Relaxed surfaces of GaNZn2O2 (Cmc21)

Miller indices refer to the conventional cell with roughly a = 3.2 Å, b = 16.7 Å, c = 5.2 Å. A slab's termination, or an adsorbate's site, needn't be the most stable one. Unless it was free, the lattice is the bulk crystal's, which may come from another functional.

A (010) slab (4 Ga, 4 N, 8 O and 8 Zn atoms), relaxed in r2SCAN:
24
Lattice="3.2042 0 0 0 5.2084 0 0 0 28.8911" pbc="T T F"
O 0 3.187 6.975
Zn 0 4.999 7.296
Zn 1.602 2.642 7.907
O 1.602 0.618 8
N 1.602 3.325 9.846
Ga 1.602 0.029 9.889
Ga 0 2.652 10.65
N 0 0.729 10.663
Zn 0 0.04 12.53
O 0 3.223 12.509
O 1.602 0.613 13.547
Zn 1.602 2.593 13.494
O 1.602 3.217 15.344
Zn 1.602 5.197 15.397
O 0 0.619 16.382
Zn 0 2.645 16.361
Ga 0 0.048 18.242
N 0 3.333 18.228
N 1.602 0.721 19.045
Ga 1.602 2.633 19.002
O 1.602 3.222 20.891
Zn 1.602 0.038 20.984
Zn 0 2.395 21.595
O 0 0.583 21.916

A (130) slab (8 Ga, 8 N, 16 O and 16 Zn atoms), relaxed in r2SCAN:
48
Lattice="5.2084 0 0 0 9.6607 0 0 0 23.2736" pbc="T T F"
O 0.581 0.028 7.035
N 0.701 6.377 6.96
O 0.627 3.274 7.077
Zn 2.488 3.284 7.323
Ga 2.46 6.385 7.311
Zn 2.402 9.653 7.317
Zn 0.034 7.995 7.729
Zn 5.188 1.638 7.833
O 3.214 1.6 7.92
Ga 0.061 4.869 7.88
O 3.23 8.001 7.881
N 3.353 4.884 7.985
N 0.732 4.777 9.744
O 0.624 1.678 9.806
Ga 2.644 4.795 9.825
O 0.613 8.082 9.771
Zn 2.57 8.051 9.847
Zn 2.636 1.677 9.875
Zn 0.061 6.402 10.633
Zn 5.208 0.02 10.666
Ga 0.059 3.274 10.709
O 3.233 6.4 10.692
O 3.224 9.653 10.706
N 3.346 3.289 10.758
N 0.742 3.183 12.515
O 0.629 0.073 12.582
Zn 2.665 0.07 12.641
Ga 2.663 3.198 12.564
O 0.62 6.48 12.567
Zn 2.603 6.453 12.608
Ga 0.04 1.678 13.448
Zn 0.032 4.795 13.399
Zn 5.174 8.082 13.426
N 3.336 1.695 13.529
O 3.228 4.795 13.468
O 3.218 8.052 13.503
N 0.749 1.589 15.289
Ga 2.665 1.603 15.393
Zn 2.583 4.834 15.441
O 0.61 4.872 15.354
O 0.626 8.132 15.392
Zn 2.638 8.138 15.545
Ga 5.064 0.087 15.963
Zn 5.092 3.189 15.95
Zn 5.006 6.48 15.957
O 3.232 3.199 16.196
O 3.185 6.444 16.238
N 3.305 0.096 16.314

A (110) slab (8 Ga, 8 N, 16 O and 16 Zn atoms), relaxed in r2SCAN:
48
Lattice="5.2084 0 0 0 8.532 0 0 0 25.8037" pbc="T T F"
O 0.63 2.541 6.949
Zn 2.509 2.701 7.135
N 3.32 4.399 7.303
Ga 5.088 4.097 7.553
O 0.608 7.946 8.06
Zn 5.187 1.189 8.209
O 3.208 1.235 8.268
Zn 2.449 8.024 8.293
Ga 2.653 4.878 9.014
N 0.736 4.837 9.063
Zn 0.031 6.662 9.366
O 3.222 6.673 9.426
O 0.611 1.921 10.063
Zn 2.641 1.948 10.095
Ga 0.043 3.716 10.49
N 3.33 3.766 10.468
O 0.605 7.335 11.188
Zn 2.579 7.308 11.22
O 3.21 0.61 11.446
Zn 5.198 0.635 11.432
N 0.73 4.213 12.204
Ga 2.649 4.235 12.197
Zn 0.042 6.037 12.57
O 3.22 6.04 12.585
O 0.616 1.289 13.219
Zn 2.646 1.292 13.234
Ga 0.044 3.093 13.607
N 3.334 3.116 13.6
O 0.606 6.719 14.357
Zn 2.594 6.694 14.372
Zn 5.183 0.021 14.584
O 3.209 8.526 14.616
N 0.726 3.562 15.336
Ga 2.647 3.612 15.314
Zn 0.037 5.38 15.709
O 3.215 5.407 15.74
O 0.618 0.656 16.378
Zn 2.636 0.667 16.438
N 3.34 2.492 16.741
Ga 0.049 2.45 16.79
O 0.604 6.093 17.536
Zn 5.053 7.836 17.511
Zn 2.583 6.139 17.595
O 3.212 7.915 17.744
Ga 2.484 3.232 18.25
N 0.716 2.93 18.501
Zn 5.113 4.627 18.669
O 3.235 4.788 18.855

A (190) slab (14 Ga, 14 N, 28 O and 28 Zn atoms), relaxed in r2SCAN:
84
Lattice="5.2084 0 0 0 16.6772 0 0 0 23.7214" pbc="T T F"
N 0.721 12.047 6.943
O 0.617 0.993 7.037
O 3.201 4.564 6.976
O 3.215 15.73 6.978
O 0.649 6.494 7.115
N 3.367 10.2 7.115
Zn 2.453 0.749 7.237
Zn 5.028 4.805 7.224
Ga 2.492 11.807 7.227
Zn 5.04 15.978 7.231
Zn 2.531 6.307 7.297
Ga 5.178 10.395 7.297
Zn 0.032 13 8.497
O 3.219 1.844 8.632
Zn 5.192 1.903 8.615
Ga 0.049 7.435 8.646
N 0.738 9.22 8.582
Ga 2.654 9.195 8.558
O 3.223 12.949 8.561
Zn 2.578 14.819 8.565
O 0.604 14.875 8.642
Zn 2.644 3.732 8.663
O 0.617 3.768 8.694
N 3.337 7.418 8.691
N 0.723 6.477 10.2
Ga 2.644 6.468 10.232
O 3.219 10.147 10.192
Zn 0.043 10.173 10.207
Zn 2.584 12.034 10.245
O 0.604 12.084 10.241
O 3.205 15.733 10.214
O 0.613 0.982 10.3
Zn 2.644 0.96 10.323
Ga 0.041 4.682 10.311
N 3.327 4.672 10.307
Zn 5.183 15.777 10.272
N 0.727 3.692 11.801
Ga 2.647 3.696 11.817
Zn 0.047 7.405 11.811
O 3.223 7.401 11.811
O 3.217 12.964 11.83
Ga 0.043 1.9 11.904
N 3.331 1.904 11.921
O 0.612 9.309 11.892
Zn 2.596 9.29 11.867
Zn 5.201 12.983 11.854
O 0.619 14.872 11.91
Zn 2.652 14.868 11.91
N 0.723 0.924 13.414
Ga 2.645 0.914 13.41
Zn 0.04 4.636 13.399
O 3.217 4.614 13.421
Zn 2.579 6.496 13.45
O 0.601 6.541 13.508
O 3.209 10.19 13.48
Zn 5.188 10.239 13.476
O 0.615 12.127 13.529
Zn 2.647 12.1 13.514
Ga 0.04 15.806 13.489
N 3.328 15.796 13.522
O 3.221 1.829 15.028
N 0.733 14.855 15.031
Zn 0.04 1.865 15.059
Zn 2.588 3.693 15.107
O 0.615 3.752 15.09
O 3.208 7.398 15.079
N 3.342 13.053 15.14
Ga 2.653 14.839 15.076
Zn 5.182 7.454 15.156
O 0.618 9.324 15.161
Zn 2.636 9.273 15.224
Ga 0.05 13.078 15.164
Ga 2.574 11.878 16.425
Zn 5.135 15.966 16.425
Zn 2.424 0.791 16.497
Zn 5.057 4.847 16.484
Zn 2.436 6.295 16.491
Ga 5.097 10.467 16.495
N 0.763 12.073 16.607
O 3.253 15.78 16.606
O 0.597 1.032 16.746
O 3.221 4.603 16.684
O 0.61 6.543 16.743
N 3.325 10.227 16.778
